Relaxed structures from a DFT study of the (110) twin boundary in B20 CoSi

They can include metastable forms and reference structures, such as a clean host or a free molecule. Learned potentials proposed many of the starting structures, and made any amorphous part.

One form of the boundary (62 Co and 62 Si atoms), relaxed in r2SCAN:
124
Lattice="8.7648 0 0 0 6.1976 0 0 0 24.7909" pbc="T T T"
Co 2.117 2.971 0.379
Co 6.505 2.969 0.404
Si 3.432 4.843 0.366
Si 7.826 4.847 0.399
Si 4.266 2.311 0.966
Si 8.641 2.323 0.971
Si 2.055 0.768 1.372
Si 6.458 0.783 1.387
Co 4.3 0.119 1.919
Si 1.248 4.464 1.947
Si 5.653 4.451 1.937
Co 8.695 0.128 1.97
Co 3.387 3.849 2.53
Co 7.792 3.876 2.6
Co 1.186 2.36 2.802
Co 5.582 2.335 2.861
Si 3.378 1.755 3.431
Co 2.19 6.056 3.514
Co 6.503 6.079 3.509
Si 7.876 1.724 3.566
Si 4.248 5.311 3.96
Si 8.638 5.455 4.103
Si 2.09 3.824 4.475
Si 6.516 3.914 4.487
Co 4.303 3.123 4.991
Co 8.752 3.159 5.042
Si 5.706 1.424 5.125
Si 3.288 0.643 5.816
Co 7.669 0.752 5.814
Co 5.384 5.475 5.776
Co 1.189 5.476 5.853
Si 0.868 1.424 6.503
Co 2.269 3.124 6.639
Co 6.587 3.159 6.587
Si 0.058 3.915 7.141
Si 4.482 3.824 7.154
Si 6.7 5.455 7.525
Si 2.324 5.311 7.67
Si 7.463 1.724 8.062
Co 0.071 6.079 8.121
Co 4.382 6.057 8.114
Si 3.193 1.756 8.199
Co 0.991 2.334 8.769
Co 5.388 2.361 8.825
Co 7.55 3.877 9.028
Co 3.182 3.849 9.101
Co 2.272 0.12 9.712
Co 6.644 0.127 9.657
Si 0.921 4.45 9.695
Si 5.325 4.464 9.678
Si 0.118 0.782 10.244
Si 4.515 0.77 10.254
Si 2.302 2.312 10.67
Si 6.704 2.324 10.651
Co 0.073 2.968 11.231
Co 4.453 2.974 11.244
Si 7.516 4.846 11.229
Si 3.137 4.845 11.263
Co 0.989 5.425 11.894
Co 5.385 5.427 11.882
Co 3.182 0.771 12.144
Co 7.573 0.774 12.128
Si 0.939 1.351 12.795
Si 5.333 1.355 12.762
Co 2.26 3.229 12.8
Co 6.648 3.226 12.774
Si 0.124 3.874 13.367
Si 4.499 3.887 13.361
Si 2.306 5.415 13.783
Si 6.709 5.429 13.767
Si 3.112 1.747 14.333
Si 7.517 1.734 14.342
Co 4.465 6.079 14.314
Co 0.07 6.07 14.366
Co 5.378 2.348 14.925
Co 0.973 2.322 14.996
Co 7.579 3.837 15.198
Co 3.183 3.863 15.257
Si 5.386 4.443 15.826
Co 2.262 0.119 15.905
Co 6.575 0.142 15.909
Si 0.889 4.474 15.962
Si 4.516 0.887 16.355
Si 0.127 0.743 16.498
Si 2.249 2.283 16.882
Si 6.674 2.374 16.871
Co 0.013 3.038 17.437
Co 4.462 3.075 17.387
Si 3.059 4.773 17.521
Co 3.381 0.722 18.171
Co 7.576 0.722 18.248
Co 1.095 5.445 18.209
Si 5.477 5.555 18.212
Si 7.897 4.773 18.899
Co 2.178 3.038 18.982
Co 6.496 3.073 19.034
Si 8.707 2.283 19.537
Si 4.283 2.373 19.549
Si 2.064 0.742 19.921
Si 6.441 0.886 20.066
Co 4.383 0.141 20.509
Co 8.694 0.119 20.516
Si 1.302 4.473 20.457
Si 5.571 4.441 20.595
Co 3.377 3.836 21.22
Co 7.774 3.863 21.164
Co 1.215 2.321 21.424
Co 5.583 2.348 21.496
Si 3.439 1.733 22.073
Si 7.843 1.747 22.091
Co 2.12 6.071 22.053
Co 6.493 6.077 22.107
Si 4.25 5.427 22.65
Si 8.647 5.416 22.64
Si 2.061 3.874 23.046
Si 6.463 3.886 23.066
Si 1.249 1.352 23.624
Co 4.312 3.224 23.639
Co 8.692 3.23 23.627
Si 5.628 1.353 23.659
Co 3.38 0.771 24.278
Co 7.776 0.773 24.29
Co 1.191 5.424 24.523
Co 5.583 5.427 24.54

One form of the boundary (94 Co and 94 Si atoms), relaxed in r2SCAN:
188
Lattice="8.7648 6.1976 0 -4.3824 6.1976 0 0 0 24.9117" pbc="T T T"
Co -3.193 6.971 0.237
Co 1.186 6.969 0.243
Co 5.578 6.963 0.231
Co -1.006 5.427 0.489
Co 3.39 5.424 0.495
Co 3.378 11.619 0.49
Co -0.074 2.971 1.136
Si -3.151 4.841 1.125
Si 1.242 4.85 1.141
Si 5.63 4.836 1.144
Co -0.089 9.167 1.148
Co 4.301 9.165 1.129
Si 2.067 2.318 1.726
Si 2.052 8.516 1.711
Si 6.441 8.509 1.711
Si -0.133 0.771 2.127
Si -0.138 6.976 2.128
Si 4.263 6.962 2.096
Si 3.432 4.448 2.702
Si -0.945 4.458 2.674
Co -2.289 6.32 2.676
Co 2.099 6.32 2.716
Co 6.514 6.319 2.71
Si 3.446 10.66 2.702
Co 1.187 3.879 3.317
Co 5.575 10.028 3.312
Co 1.212 10.071 3.329
Co 3.399 8.529 3.534
Co -1.002 2.363 3.552
Co -1.007 8.535 3.626
Si 1.183 1.767 4.195
Co 4.344 6.033 4.199
Co -0.092 6.071 4.264
Si 5.707 7.9 4.311
Si 1.206 7.961 4.252
Co 4.388 12.26 4.279
Si -2.305 5.316 4.735
Si 6.457 5.449 4.849
Si 1.957 5.369 4.851
Si 4.316 3.893 5.237
Si -0.12 3.815 5.255
Si 4.34 10.093 5.252
Si 3.39 7.505 5.481
Co 2.111 3.103 5.777
Co 6.525 9.345 5.811
Co 2.192 9.404 5.783
Si -0.822 7.615 5.933
Co 3.272 5.401 6.59
Co -1.154 5.481 6.56
Co 7.745 5.492 6.624
Si -3.281 6.894 6.595
Co 1.235 7.023 6.575
Co 5.337 7.01 6.613
Si 7.395 7.618 7.246
Co 0.053 3.123 7.412
Co 4.429 3.156 7.369
Co 4.407 9.383 7.41
Si 3.182 7.505 7.708
Si 2.287 3.804 7.938
Si -2.111 3.911 7.946
Si 2.256 10.094 7.93
Si 0.144 5.449 8.317
Si 4.58 5.371 8.347
Si 4.501 11.523 8.46
Co -2.192 6.079 8.895
Co 6.659 6.072 8.923
Si 0.869 7.911 8.874
Si 5.372 7.951 8.937
Si 1.001 1.776 8.987
Co 2.236 6.024 8.984
Co -1.182 2.34 9.558
Co 3.19 2.364 9.629
Co 3.176 8.535 9.656
Co 0.976 3.891 9.849
Co 5.384 3.854 9.854
Co 5.386 10.045 9.891
Co 0.094 0.127 10.51
Si -1.248 4.463 10.465
Si 3.142 4.455 10.495
Co 0.062 6.326 10.466
Co 4.476 6.321 10.477
Si 3.129 10.659 10.517
Si -2.059 6.973 11.054
Si 2.309 6.964 11.086
Si 6.713 6.98 11.061
Si 0.127 2.326 11.457
Si 0.128 8.518 11.468
Si 4.523 8.512 11.481
Co -2.093 2.971 12.039
Co 2.263 2.98 12.046
Si 5.331 4.844 12.046
Si 0.946 4.851 12.037
Co 2.265 9.165 12.058
Si 5.339 11.04 12.059
Co -1.196 5.433 12.687
Co 3.197 5.426 12.698
Co 7.575 5.424 12.693
Co 1.004 0.777 12.946
Co 5.388 6.968 12.944
Co 0.993 6.972 12.951
Co 0.081 3.231 13.585
Co 4.471 3.228 13.603
Si 3.14 7.546 13.597
Si -1.248 7.559 13.6
Si 7.533 7.554 13.581
Co 4.457 9.424 13.592
Si -2.058 3.886 14.167
Si 2.33 3.879 14.167
Si 2.315 10.077 14.182
Si 0.12 5.433 14.552
Si 4.52 5.419 14.584
Si 4.515 11.625 14.582
Co 6.671 6.075 15.132
Si 5.327 7.937 15.13
Si 0.937 1.735 15.158
Co -2.132 6.076 15.166
Co 2.284 6.075 15.172
Si 0.951 7.947 15.158
Co 3.17 2.324 15.784
Co -1.192 2.368 15.768
Co 3.195 8.516 15.773
Co 0.984 3.866 15.989
Co 5.385 10.032 16.008
Co 5.389 3.861 16.082
Co -0.006 0.135 16.734
Si 3.176 4.434 16.708
Co 4.474 6.324 16.72
Co 0.038 6.363 16.655
Si 3.2 10.628 16.651
Si -1.325 4.495 16.767
Si 6.688 7.079 17.19
Si -2.075 6.946 17.305
Si 2.426 7.026 17.307
Si 0.042 2.302 17.708
Si 0.067 8.503 17.693
Si 4.502 8.581 17.711
Si 0.992 4.89 17.937
Co 2.19 2.991 18.238
Co 2.272 9.293 18.233
Co -2.143 3.05 18.267
Si 5.205 4.78 18.389
Co 3.148 5.372 19.031
Co 5.536 6.914 19.016
Co 1.111 6.994 19.046
Co -0.955 5.385 19.069
Si 7.663 5.501 19.051
Co -3.363 6.904 19.08
Si -3.012 4.777 19.702
Co -0.046 9.239 19.825
Co -0.025 3.012 19.865
Co 4.33 9.273 19.868
Si 1.201 4.89 20.164
Si 2.126 2.301 20.386
Si 6.494 8.485 20.402
Si 2.095 8.592 20.394
Si 4.239 6.946 20.773
Si -0.198 7.024 20.803
Si -0.119 0.872 20.916
Si 3.513 4.485 21.33
Si -0.99 4.444 21.392
Co -2.277 6.324 21.379
Co 6.575 6.316 21.351
Co 2.147 6.371 21.44
Si 3.382 10.62 21.442
Co 5.564 10.055 22.014
Co 1.207 3.86 22.112
Co 1.192 10.032 22.085
Co -1.004 2.35 22.347
Co -1.001 8.541 22.31
Co 3.407 8.504 22.305
Co -0.093 6.075 22.933
Co 4.32 6.069 22.922
Si 5.63 7.932 22.921
Si 1.254 1.737 22.972
Si 1.241 7.941 22.95
Co 4.289 12.268 22.966
Si -2.331 5.416 23.516
Si 2.073 5.432 23.542
Si 6.442 5.422 23.509
Si -0.14 3.884 23.937
Si 4.254 3.877 23.924
Si 4.255 10.069 23.913
Si -0.956 1.355 24.515
Co 2.117 3.23 24.514
Si 3.437 7.545 24.493
Si -0.949 7.551 24.502
Co 2.119 9.416 24.502
Co 6.476 9.424 24.495

One form of the boundary (78 Co and 78 Si atoms), relaxed in r2SCAN:
156
Lattice="8.7648 0 0 0 6.1976 0 0 0 31.0197" pbc="T T T"
Co 1.186 2.336 0.048
Co 5.566 2.334 0.052
Co 3.378 0.789 0.296
Co 7.756 0.785 0.306
Si 1.229 0.209 0.935
Si 5.617 0.205 0.942
Co 4.295 4.53 0.944
Co 8.67 4.53 0.957
Si 2.059 3.884 1.512
Si 6.443 3.885 1.535
Si 4.242 2.337 1.914
Si 8.623 2.334 1.925
Co 2.09 1.688 2.498
Co 6.493 1.688 2.503
Si 3.43 6.019 2.479
Si 7.805 6.014 2.51
Co 1.171 5.438 3.121
Co 5.57 5.429 3.133
Co 3.385 3.898 3.386
Co 7.766 3.893 3.437
Co 4.288 1.43 4.044
Si 1.234 3.336 3.977
Co 8.749 1.478 4.109
Si 5.622 3.306 4.051
Si 2.073 0.701 4.585
Si 6.416 0.77 4.6
Si 4.26 5.45 5.023
Si 8.677 5.435 5.096
Si 3.502 2.953 5.595
Co 2.125 4.701 5.55
Co 6.467 4.79 5.621
Si 7.761 2.953 5.678
Co 5.576 2.313 6.256
Co 3.288 0.845 6.428
Co 7.712 0.834 6.378
Si 1.15 2.185 6.581
Co 4.312 4.523 7.118
Co 0.035 4.475 7.162
Si 5.607 0.164 7.256
Si 2.293 5.37 7.735
Si 6.41 3.862 7.77
Si 4.248 2.295 8.116
Si 8.757 0.616 8.235
Co 2.135 1.415 8.678
Co 6.56 1.552 8.696
Si 0.944 3.291 8.826
Co 3.152 3.834 9.383
Co 7.673 3.881 9.515
Co 5.4 5.421 9.508
Co 0.997 5.425 9.637
Si 3.186 5.968 10.174
Si 7.43 6.019 10.226
Co 0.076 1.637 10.291
Co 4.415 1.635 10.264
Si 6.649 2.332 10.798
Si 2.31 2.29 10.856
Si 4.54 3.857 11.151
Si 0.157 3.864 11.309
Si 0.957 0.185 11.829
Si 5.33 0.18 11.76
Co 2.286 4.525 11.805
Co 6.634 4.509 11.81
Co 7.564 0.772 12.449
Co 3.202 0.763 12.461
Co 1.006 2.31 12.742
Co 5.375 2.309 12.71
Co 4.472 4.755 13.332
Si 3.153 2.893 13.35
Si 7.517 2.892 13.353
Co 0.09 4.769 13.389
Si 2.337 5.411 13.937
Si 6.703 5.414 13.928
Si 0.132 0.764 14.331
Si 4.52 0.759 14.319
Co 2.282 1.411 14.914
Co 6.661 1.406 14.907
Si 0.96 3.281 14.921
Si 5.337 3.282 14.894
Co 3.198 3.863 15.562
Co 7.578 3.862 15.558
Co 1.008 5.412 15.816
Co 5.387 5.409 15.805
Si 7.536 5.989 16.444
Co 0.094 1.668 16.467
Co 4.47 1.667 16.454
Si 3.148 5.993 16.452
Si 2.321 2.313 17.045
Si 6.705 2.314 17.022
Si 0.142 3.863 17.435
Si 4.523 3.861 17.424
Si 0.96 0.183 18.02
Si 5.334 0.179 17.989
Co 2.272 4.51 18.013
Co 6.675 4.51 18.008
Co 3.195 0.768 18.643
Co 7.594 0.76 18.631
Co 0.999 2.305 18.947
Co 5.38 2.299 18.896
Si 7.531 2.861 19.487
Si 3.143 2.891 19.561
Co 0.016 4.719 19.619
Co 4.476 4.767 19.554
Si 2.349 5.428 20.11
Si 6.692 5.497 20.095
Si 4.505 0.747 20.533
Si 0.087 0.763 20.605
Co 2.298 1.408 21.13
Co 6.64 1.496 21.06
Si 5.262 3.245 21.104
Si 1.004 3.245 21.188
Co 3.188 3.885 21.766
Co 1.053 5.364 21.888
Co 5.477 5.353 21.937
Si 7.615 4.013 22.091
Co 4.453 1.675 22.628
Co 8.73 1.723 22.671
Si 3.157 6.034 22.765
Si 6.472 0.828 23.245
Si 2.355 2.336 23.28
Si 4.517 3.903 23.626
Si 0.007 5.581 23.745
Co 2.204 4.645 24.206
Co 6.629 4.783 24.188
Si 7.821 2.906 24.335
Co 5.613 2.364 24.893
Co 3.365 0.777 25.018
Co 1.092 2.316 25.025
Co 7.768 0.772 25.146
Si 1.335 0.179 25.736
Si 5.579 0.23 25.684
Co 4.35 4.562 25.773
Co 8.689 4.561 25.8
Si 2.115 3.866 26.308
Si 6.455 3.907 26.366
Si 4.225 2.341 26.661
Si 8.608 2.334 26.819
Co 2.131 1.689 27.32
Co 6.478 1.673 27.315
Si 3.435 6.017 27.27
Si 7.808 6.013 27.339
Co 1.201 5.426 27.958
Co 5.563 5.435 27.971
Co 3.39 3.888 28.22
Co 7.759 3.887 28.252
Co 4.293 1.442 28.842
Co 8.675 1.428 28.899
Si 1.248 3.306 28.863
Si 5.612 3.304 28.86
Si 2.062 0.784 29.438
Si 6.428 0.786 29.447
Si 4.245 5.439 29.829
Si 8.633 5.433 29.841
Si 3.427 2.915 30.404
Si 7.805 2.917 30.431
Co 2.104 4.792 30.416
Co 6.483 4.787 30.424

One form of the boundary (32 Co and 32 Si atoms), relaxed in r2SCAN:
64
Lattice="4.3824 0 0 0 6.1976 0 0 0 25.1549" pbc="T T T"
Co 1.202 0.772 0.22
Co 3.393 5.426 0.486
Co 4.304 2.972 1.125
Si 1.251 4.842 1.136
Si 2.061 2.322 1.706
Si 4.264 0.771 2.086
Co 2.114 0.13 2.697
Si 3.437 4.459 2.686
Co 1.203 3.867 3.324
Co 3.413 2.339 3.552
Co 4.335 6.04 4.212
Si 1.259 1.76 4.254
Si 2.025 5.392 4.844
Si 4.337 3.909 5.281
Si 3.48 1.355 5.541
Co 2.187 3.19 5.837
Co 1.096 0.859 6.642
Co 3.287 5.483 6.642
Co 0.005 3.19 7.447
Si 3.093 1.355 7.743
Si 2.236 3.909 8.002
Si 0.166 5.392 8.439
Si 0.932 1.76 9.03
Co 2.239 6.04 9.072
Co 3.161 2.339 9.732
Co 0.988 3.867 9.959
Co 0.077 0.13 10.586
Si 3.136 4.459 10.598
Si 2.31 0.771 11.198
Si 0.13 2.322 11.577
Si 0.941 4.842 12.148
Co 2.27 2.972 12.158
Co 3.18 5.426 12.797
Co 0.989 0.772 13.064
Si 3.132 1.355 13.713
Co 0.079 3.225 13.702
Si 2.322 3.875 14.284
Si 0.119 5.427 14.663
Si 0.945 1.738 15.263
Co 2.268 6.067 15.275
Co 3.18 2.331 15.902
Co 0.97 3.858 16.129
Co 0.047 0.157 16.789
Si 3.123 4.438 16.831
Si 2.357 0.806 17.422
Si 0.045 2.289 17.859
Si 0.902 4.842 18.118
Co 2.196 3.008 18.414
Co 1.096 0.715 19.219
Co 3.287 5.339 19.219
Co 4.378 3.008 20.024
Si 1.289 4.842 20.32
Si 2.146 2.289 20.58
Si 4.217 0.806 21.017
Co 2.144 0.157 21.649
Si 3.45 4.438 21.607
Co 1.222 3.858 22.309
Co 3.394 2.331 22.537
Si 1.246 1.738 23.175
Co 4.305 6.067 23.164
Si 2.073 5.427 23.775
Si 4.252 3.875 24.155
Si 3.442 1.355 24.725
Co 2.113 3.225 24.736

One form of the boundary (38 Co and 38 Si atoms), relaxed in r2SCAN:
76
Lattice="4.3824 0 0 0 6.1976 0 0 0 30.452" pbc="T T T"
Co 1.171 5.424 0.634
Co 3.36 3.882 0.883
Co 4.289 1.428 1.531
Si 1.221 3.303 1.537
Si 2.034 0.764 2.103
Si 4.239 5.414 2.525
Si 3.419 2.915 3.094
Co 2.095 4.758 3.112
Co 1.186 2.322 3.707
Co 3.338 0.789 3.921
Si 1.202 0.174 4.655
Co 4.25 4.547 4.669
Si 2.07 3.891 5.355
Si 4.242 2.404 5.551
Co 2.17 1.64 6.031
Si 3.336 5.85 6.526
Co 1.125 5.434 6.82
Co 0.022 1.623 7.597
Si 2.338 2.382 8.092
Si 0.107 3.913 8.277
Si 1 0.153 8.96
Co 2.31 4.501 9.008
Co 3.25 0.79 9.73
Co 0.992 2.318 9.923
Co 0.089 4.751 10.531
Si 3.147 2.907 10.551
Si 2.331 5.411 11.111
Si 0.159 0.755 11.539
Co 2.278 1.424 12.112
Si 0.968 3.298 12.103
Co 3.213 3.876 12.764
Co 1.021 5.417 13.008
Co 0.103 1.671 13.661
Si 3.159 6.001 13.657
Si 2.343 2.322 14.238
Si 0.153 3.868 14.631
Si 0.969 0.19 15.211
Co 2.294 4.518 15.208
Co 3.212 0.773 15.86
Co 1.022 2.315 16.109
Si 3.162 2.895 16.763
Co 0.093 4.77 16.757
Si 2.349 5.434 17.329
Si 0.143 0.783 17.751
Co 2.287 1.44 18.338
Si 0.963 3.283 18.32
Co 3.196 3.875 18.933
Co 1.045 5.408 19.147
Co 0.132 1.65 19.895
Si 3.181 6.023 19.881
Si 2.312 2.307 20.581
Si 0.14 3.794 20.777
Co 2.212 4.558 21.257
Si 1.046 0.348 21.752
Co 3.258 0.763 22.046
Co 4.36 4.574 22.823
Si 2.044 3.816 23.318
Si 4.276 2.285 23.503
Co 2.072 1.697 24.234
Si 3.382 6.045 24.186
Co 1.132 5.407 24.956
Co 3.39 3.88 25.149
Co 4.293 1.447 25.757
Si 1.235 3.29 25.777
Si 2.051 0.787 26.337
Si 4.224 5.442 26.765
Si 3.414 2.9 27.329
Co 2.104 4.774 27.338
Co 1.169 2.321 27.99
Co 3.361 0.78 28.234
Si 1.223 0.197 28.883
Co 4.28 4.527 28.887
Si 2.039 3.875 29.464
Si 4.23 2.33 29.857
Co 2.088 1.679 30.434
Si 3.413 6.007 30.437

One form of the boundary (38 Co and 38 Si atoms), relaxed in r2SCAN:
76
Lattice="4.3824 0 0 0 6.1976 0 0 0 30.4514" pbc="T T T"
Si 4.23 5.422 0.114
Si 3.414 2.903 0.695
Co 2.089 4.77 0.691
Co 1.17 2.319 1.344
Co 3.36 0.778 1.588
Si 1.223 0.2 2.249
Co 4.296 4.523 2.24
Si 2.033 3.855 2.812
Si 4.243 2.313 3.24
Co 2.102 1.653 3.821
Si 3.426 6.007 3.8
Co 1.199 5.417 4.428
Co 3.324 3.89 4.621
Co 4.263 1.402 5.344
Si 1.191 3.252 5.391
Si 2.085 0.814 6.074
Si 4.236 5.481 6.26
Co 2.169 4.722 6.755
Co 1.067 2.336 7.532
Si 3.238 2.751 7.825
Co 0.021 4.738 8.32
Si 2.332 5.502 8.801
Si 0.121 0.792 8.996
Co 2.323 1.448 9.682
Si 0.99 3.273 9.696
Co 3.236 3.888 10.431
Co 1.005 5.421 10.645
Co 0.096 1.659 11.239
Si 3.154 6.014 11.257
Si 2.334 2.315 11.827
Si 0.158 3.862 12.249
Si 0.97 0.203 12.814
Co 2.284 4.526 12.82
Co 3.213 0.783 13.469
Co 1.021 2.325 13.717
Si 3.161 2.908 14.367
Co 0.103 4.778 14.37
Si 2.344 5.428 14.946
Si 0.152 0.776 15.339
Co 2.294 1.427 15.916
Si 0.968 3.295 15.921
Co 3.212 3.879 16.57
Co 1.022 5.419 16.814
Co 0.087 1.674 17.466
Si 3.159 5.998 17.474
Si 2.35 2.343 18.038
Si 0.14 3.885 18.466
Si 0.956 0.191 19.026
Co 2.281 4.545 19.046
Co 3.184 0.781 19.654
Co 1.059 2.308 19.847
Si 3.191 2.945 20.617
Co 0.119 4.795 20.569
Si 2.298 5.384 21.3
Si 0.147 0.717 21.485
Co 2.213 1.475 21.98
Co 3.316 3.862 22.757
Si 1.144 3.447 23.051
Co 4.361 1.459 23.546
Si 2.051 0.695 24.026
Si 4.261 5.406 24.222
Si 3.393 2.925 24.922
Co 2.059 4.749 24.908
Co 1.147 2.31 25.656
Co 3.378 0.777 25.87
Si 1.228 0.184 26.483
Co 4.286 4.539 26.465
Si 2.048 3.882 27.052
Si 4.225 2.335 27.474
Co 2.098 1.672 28.046
Si 3.412 5.994 28.04
Co 1.169 5.415 28.694
Co 3.362 3.873 28.943
Co 4.279 1.42 29.595
Si 1.222 3.289 29.592
Si 2.039 0.77 30.172

One form of the boundary (78 Co and 78 Si atoms), relaxed in r2SCAN:
156
Lattice="8.7648 0 0 0 6.1976 0 0 0 30.9259" pbc="T T T"
Co 1.142 2.303 0.014
Co 5.513 2.304 0.011
Co 3.327 0.759 0.259
Co 7.713 0.755 0.261
Si 1.191 0.177 0.909
Si 5.563 0.175 0.902
Co 4.244 4.503 0.912
Co 8.628 4.497 0.908
Si 2.009 3.849 1.491
Si 6.39 3.85 1.491
Si 4.185 2.309 1.883
Si 8.584 2.308 1.881
Si 7.761 5.981 2.44
Co 2.049 1.657 2.489
Co 6.434 1.656 2.45
Si 3.374 5.989 2.465
Co 1.166 5.405 3.078
Co 5.52 5.39 3.101
Co 3.309 3.856 3.374
Co 7.719 3.857 3.371
Co 4.234 1.42 4.008
Co 8.636 1.405 3.998
Si 5.562 3.275 4.017
Si 1.182 3.28 4.065
Si 6.344 0.733 4.556
Si 1.96 0.769 4.674
Si 8.609 5.449 4.884
Si 4.195 5.389 4.953
Si 7.755 2.8 5.571
Si 3.31 2.89 5.618
Co 6.526 4.673 5.621
Co 2 4.773 5.622
Co 5.544 2.297 6.171
Co 7.657 0.664 6.342
Co 1.041 2.403 6.345
Co 3.393 0.756 6.39
Co 4.311 4.49 7.025
Si 5.595 0.143 7.207
Si 8.652 4.769 7.192
Si 6.266 3.791 7.791
Si 2.452 5.467 7.756
Si 0.134 1 8.08
Si 4.265 2.25 8.051
Co 6.586 1.568 8.625
Si 1.08 3.25 8.631
Co 2.289 1.396 8.714
Co 3.209 3.86 9.313
Co 7.79 3.901 9.314
Co 5.442 5.437 9.432
Co 0.999 5.477 9.456
Si 7.499 6.045 10.086
Co 0.117 1.684 10.218
Co 4.481 1.67 10.226
Si 3.228 5.998 10.157
Si 6.714 2.379 10.71
Si 2.371 2.335 10.806
Si 4.598 3.888 11.085
Si 0.199 3.907 11.188
Si 0.995 0.216 11.732
Si 5.395 0.206 11.687
Co 6.708 4.542 11.71
Co 2.318 4.56 11.72
Co 3.25 0.792 12.391
Co 7.615 0.8 12.362
Co 5.435 2.34 12.63
Co 1.048 2.346 12.655
Co 4.522 4.786 13.249
Si 3.204 2.924 13.274
Si 7.569 2.924 13.265
Co 0.134 4.799 13.291
Si 6.752 5.444 13.841
Si 2.383 5.44 13.856
Si 0.177 0.795 14.243
Si 4.574 0.789 14.242
Co 2.329 1.442 14.827
Co 6.709 1.44 14.823
Si 1.005 3.314 14.832
Si 5.389 3.313 14.816
Co 3.251 3.894 15.474
Co 7.622 3.895 15.477
Co 1.052 5.443 15.724
Co 5.438 5.439 15.722
Co 0.136 1.701 16.371
Co 4.521 1.695 16.375
Si 3.201 6.023 16.365
Si 7.574 6.021 16.372
Si 2.374 2.348 16.954
Si 6.756 2.348 16.954
Si 0.181 3.889 17.344
Si 4.58 3.889 17.346
Si 1.004 0.217 17.903
Si 5.391 0.208 17.928
Co 2.331 4.542 17.913
Co 6.715 4.541 17.952
Co 7.599 0.793 18.541
Co 3.245 0.807 18.564
Co 1.046 2.341 18.834
Co 5.456 2.342 18.837
Si 3.203 2.922 19.48
Si 7.583 2.918 19.528
Co 0.128 4.793 19.461
Co 4.531 4.777 19.471
Si 2.421 5.464 20.019
Si 6.805 5.428 20.137
Si 0.156 0.749 20.347
Si 4.569 0.809 20.416
Si 1.01 3.397 21.034
Co 6.765 1.425 21.085
Co 2.239 1.525 21.084
Si 5.454 3.307 21.081
Co 3.22 3.9 21.634
Co 7.723 3.794 21.808
Co 1.107 5.533 21.805
Co 5.371 5.441 21.853
Co 4.454 1.708 22.488
Si 0.113 1.428 22.655
Si 3.17 6.055 22.67
Si 6.312 0.73 23.219
Si 2.499 2.407 23.254
Si 4.5 3.948 23.514
Si 8.631 5.197 23.543
Si 7.684 2.948 24.094
Co 2.179 4.629 24.088
Co 6.475 4.802 24.177
Co 0.974 2.297 24.777
Co 5.556 2.338 24.775
Co 7.766 0.721 24.919
Co 3.323 0.761 24.895
Si 1.266 0.153 25.549
Si 5.537 0.2 25.62
Co 4.284 4.528 25.688
Co 8.648 4.514 25.681
Si 2.051 3.818 26.173
Si 6.394 3.863 26.269
Si 4.166 2.31 26.548
Si 8.565 2.29 26.651
Co 6.447 1.637 27.183
Co 2.056 1.655 27.173
Si 3.37 5.991 27.15
Si 7.77 5.981 27.195
Co 1.149 5.398 27.825
Co 5.514 5.406 27.854
Co 3.33 3.858 28.093
Co 7.716 3.852 28.118
Co 4.243 1.412 28.712
Si 1.195 3.274 28.728
Si 5.56 3.274 28.737
Co 8.631 1.398 28.754
Si 2.012 0.754 29.304
Si 6.382 0.758 29.319
Si 4.191 5.408 29.705
Si 8.588 5.403 29.706
Si 3.376 2.885 30.279
Si 7.76 2.884 30.295
Co 2.056 4.758 30.286
Co 6.436 4.755 30.29
